Relaxed surfaces of MnTiSn4 (P6222)

Miller indices refer to the conventional cell with roughly a = 5.5 Å, c = 14.0 Å. A slab's termination, or an adsorbate's site, needn't be the most stable one. Unless it was free, the lattice is the bulk crystal's, which may come from another functional.

A (0001) slab (3 Mn, 12 Sn and 3 Ti atoms, net moment 9.2 μB), relaxed in r2SCAN with the first 6 atoms held:
18
Lattice="5.6762 0 0 -2.8381 4.9157 0 0 0 27.1128" pbc="T T F"
Sn 2.838 0 12.043
Mn 0 0 12.723
Ti -1.419 2.458 12.723
Sn 1.419 2.458 13.404
Sn 4.219 0.841 15.07
Sn -1.381 4.074 15.07
Sn -1.419 2.458 7.288
Mn 0 0 8.114
Ti 1.419 2.458 8.077
Sn 2.838 0 8.241
Sn 0.004 1.738 10.383
Sn 2.834 3.177 10.383
Sn 1.419 2.458 16.887
Mn 0 0 17.405
Ti 2.838 0 17.406
Sn -1.419 2.458 18.113
Sn 1.375 0.826 19.831
Sn 1.463 4.089 19.831

A (0001) slab (6 Mn, 24 Sn and 6 Ti atoms, net moment 18.5 μB), relaxed in r2SCAN with the first 16 atoms held:
36
Lattice="5.6762 0 0 0 9.8314 0 0 0 28.7788" pbc="T T F"
Sn 1.457 0.841 12.043
Sn 1.381 4.074 12.043
Sn 4.295 5.757 12.043
Sn 4.219 8.99 12.043
Sn 4.257 2.458 13.709
Sn 1.419 7.374 13.709
Mn 0 0 14.389
Ti 1.419 2.458 14.389
Mn 2.838 4.916 14.389
Ti 4.257 7.374 14.389
Sn 2.838 0 15.07
Sn 0 4.916 15.07
Sn 0 1.682 16.736
Sn 2.838 3.233 16.736
Sn 2.838 6.598 16.736
Sn 0 8.149 16.736
Sn 4.209 4.283 7.275
Sn 1.467 5.548 7.275
Sn 1.447 2.439 8.945
Sn 4.229 7.393 8.945
Mn 0 0 9.745
Ti 2.838 0 9.732
Ti 0 4.916 9.728
Mn 2.838 4.916 9.749
Sn 4.268 2.449 10.015
Sn 1.408 7.383 10.015
Sn 2.838 0 18.678
Sn 0 4.916 18.678
Mn 0 0 18.972
Mn 2.838 4.916 19.012
Ti 4.239 2.453 19.07
Ti 1.437 7.379 19.07
Sn 1.441 2.515 19.838
Sn 4.235 7.317 19.838
Sn 4.829 1.148 21.468
Sn 0.847 8.684 21.468

A (10-11) slab (9 Mn, 36 Sn and 9 Ti atoms, net moment 25.8 μB), relaxed in r2SCAN with the first 21 atoms held:
54
Lattice="5.6762 0 0 2.8381 14.9123 0 0 0 28.298" pbc="T T F"
Mn 2.838 5.026 11.442
Sn 5.676 5.668 11.666
Sn 4.257 14.055 11.991
Sn 4.257 0.427 12.44
Sn 5.676 8.814 12.764
Mn 2.838 9.456 12.989
Sn 7.057 11.949 12.968
Sn 4.257 3.573 13.538
Ti 1.419 4.215 13.762
Sn 2.838 6.686 13.804
Sn 1.457 1.467 14.515
Mn 2.838 13.887 14.536
Ti 5.676 13.887 14.536
Sn 4.295 11.394 14.556
Sn 5.676 6.175 15.268
Ti 4.257 8.646 15.309
Sn 7.095 9.288 15.534
Sn 4.219 0.912 16.103
Mn 5.676 3.405 16.083
Sn 2.838 4.047 16.307
Sn 7.095 12.434 16.632
Sn 4.102 0.788 7.443
Sn 1.523 2.284 8.007
Sn 2.948 10.585 8.185
Sn 4.44 13.625 8.346
Mn 5.7 11.068 8.408
Sn 1.354 5.353 8.839
Sn 5.543 8.347 9.113
Ti 4.175 5.861 9.23
Sn 4.303 3.081 9.731
Ti 5.731 0.594 9.913
Sn 7.18 13.06 9.868
Mn 2.879 0.628 9.99
Sn 2.746 7.841 10.568
Ti 7.05 10.279 10.664
Sn 4.225 10.93 10.915
Sn 1.406 2.58 11.397
Sn 4.253 13.708 17.081
Sn 2.881 7.217 17.416
Mn 5.757 7.81 17.675
Sn 4.223 10.176 17.769
Sn 1.384 1.902 18.144
Ti 4.214 2.549 18.395
Sn 5.614 4.99 18.532
Ti 2.861 12.229 19.106
Mn 5.725 12.204 19.086
Sn 7.194 14.688 19.305
Sn 7.151 9.737 19.481
Ti 1.403 6.978 19.872
Sn 2.733 4.464 19.973
Sn 4.256 7.363 20.202
Mn 2.84 1.744 20.635
Sn 4.333 14.156 20.653
Sn 5.777 2.214 20.902

A (10-10) slab (9 Mn, 36 Sn and 9 Ti atoms, net moment 25.5 μB), relaxed in r2SCAN with the first 18 atoms held:
54
Lattice="5.6762 0 0 0 14.0788 0 0 0 28.6059" pbc="T T F"
Sn 4.219 0 12.266
Sn 1.457 4.693 12.266
Mn 0 2.346 13.107
Ti 2.838 2.346 13.107
Mn 0 7.039 13.107
Sn 2.838 7.72 13.107
Sn 2.838 11.052 13.107
Mn 0 11.732 13.107
Sn 1.457 0 13.948
Sn 4.219 4.693 13.948
Sn 0 9.386 14.789
Sn 4.257 1.666 15.565
Sn 1.419 3.027 15.565
Sn 1.419 6.359 15.565
Ti 4.257 7.039 15.565
Ti 1.419 11.732 15.565
Sn 4.257 12.413 15.565
Sn 2.838 9.386 16.34
Sn 1.472 0.032 7.443
Sn 4.204 4.661 7.443
Sn 5.612 7.689 8.168
Sn 0.064 11.083 8.168
Ti 0 2.346 8.275
Mn 2.865 6.99 8.255
Mn 2.812 11.782 8.255
Mn 2.838 2.346 8.351
Sn 1.333 4.725 8.898
Sn 4.343 14.047 8.898
Sn 2.838 9.386 9.658
Sn 4.32 6.366 10.646
Ti 1.467 7.035 10.639
Ti 4.209 11.736 10.639
Sn 1.356 12.406 10.646
Sn 1.397 1.647 10.69
Sn 4.279 3.045 10.69
Sn 0 9.386 11.29
Sn 1.423 0.01 17.243
Sn 4.253 4.683 17.243
Ti 0 2.346 17.981
Mn 2.838 2.346 17.979
Mn 2.779 7.004 18.045
Mn 2.897 11.768 18.045
Sn 5.608 7.604 18.057
Sn 0.068 11.168 18.057
Sn 4.285 0.107 19.038
Sn 1.391 4.586 19.038
Sn 2.838 9.386 19.662
Sn 1.509 1.535 20.406
Sn 4.167 3.158 20.406
Ti 1.456 7.039 20.371
Ti 4.22 11.733 20.371
Sn 4.262 6.434 20.612
Sn 1.414 12.338 20.612
Sn 0 9.386 21

A (20-21) slab (15 Mn, 60 Sn and 15 Ti atoms, net moment 42.2 μB), relaxed in r2SCAN with the first 37 atoms held:
90
Lattice="5.6762 0 0 2.8381 28.5834 0 0 0 28.1555" pbc="T T F"
Sn 4.257 4.996 11.694
Ti 1.419 5.666 11.811
Mn 2.838 19.958 11.811
Sn 5.676 20.628 11.928
Sn 7.057 17.502 12.236
Sn 7.057 27.037 12.192
Sn 5.676 23.911 12.501
Ti 4.257 10.289 12.618
Mn 2.838 24.581 12.618
Sn 1.419 10.96 12.735
Sn 1.457 3.077 13
Sn 5.676 7.845 12.978
Sn 1.419 14.242 13.308
Ti 2.838 0.621 13.425
Mn 5.676 0.621 13.425
Sn 4.257 15.583 13.542
Sn 4.295 26.748 13.85
Sn 2.838 21.98 13.872
Sn 4.257 18.865 14.115
Mn 5.676 5.244 14.232
Ti 7.095 19.535 14.232
Sn 2.838 5.914 14.349
Sn 4.219 12.323 14.614
Sn 4.219 2.788 14.657
Sn 2.838 9.196 14.922
Mn 5.676 9.867 15.039
Ti 4.257 24.158 15.039
Sn 7.095 24.829 15.156
Sn 7.133 16.946 15.421
Sn 5.676 21.714 15.399
Sn 7.095 28.111 15.729
Ti 2.838 14.49 15.846
Mn 5.676 14.49 15.846
Sn 1.419 0.868 15.963
Sn 5.676 7.266 16.293
Sn 1.457 12.034 16.271
Sn 1.419 4.151 16.536
Sn 4.311 27.915 7.413
Sn 2.905 24.936 7.666
Mn 5.647 25.451 7.853
Sn 4.177 3.889 8.25
Mn 2.828 1.447 8.736
Ti 5.672 1.471 8.666
Sn 7.172 27.603 8.856
Sn 5.543 22.87 8.957
Sn 7.046 19.969 9.227
Mn 2.837 6.05 9.456
Sn 5.565 6.769 9.53
Ti 4.196 20.408 9.485
Sn 1.325 3.7 9.685
Sn 1.525 13.193 9.839
Sn 5.801 10.074 10.074
Ti 7.03 25.03 10.194
Mn 2.868 10.747 10.275
Sn 4.199 25.696 10.332
Sn 4.316 17.767 10.389
Sn 2.744 22.602 10.454
Sn 1.385 0.356 10.922
Ti 5.707 15.332 11.058
Mn 2.9 15.373 11.092
Sn 4.267 1.754 11.172
Sn 2.84 8.144 11.293
Sn 4.39 12.875 11.262
Ti 4.246 4.831 16.651
Mn 5.624 19.056 16.677
Sn 2.778 19.652 16.789
Sn 4.276 26.184 17.103
Sn 4.232 16.513 17.255
Ti 1.36 9.433 17.36
Sn 2.914 23.161 17.399
Mn 5.744 23.765 17.492
Sn 4.214 9.992 17.632
Sn 4.359 2.219 17.881
Sn 2.775 7.007 17.855
Sn 4.344 13.207 18.039
Mn 5.742 28.329 18.18
Ti 2.905 28.384 18.248
Sn 7.008 14.798 18.353
Sn 5.681 21.138 18.666
Sn 7.158 25.986 18.894
Mn 2.89 4.431 19.013
Ti 4.309 18.699 18.979
Sn 5.816 4.957 19.147
Sn 7.117 18.034 19.092
Sn 1.622 1.914 19.485
Ti 7.066 23.327 19.775
Sn 2.838 20.9 19.983
Sn 4.26 23.892 20.123
Sn 4.38 27.101 20.433
Sn 4.118 0.122 20.716
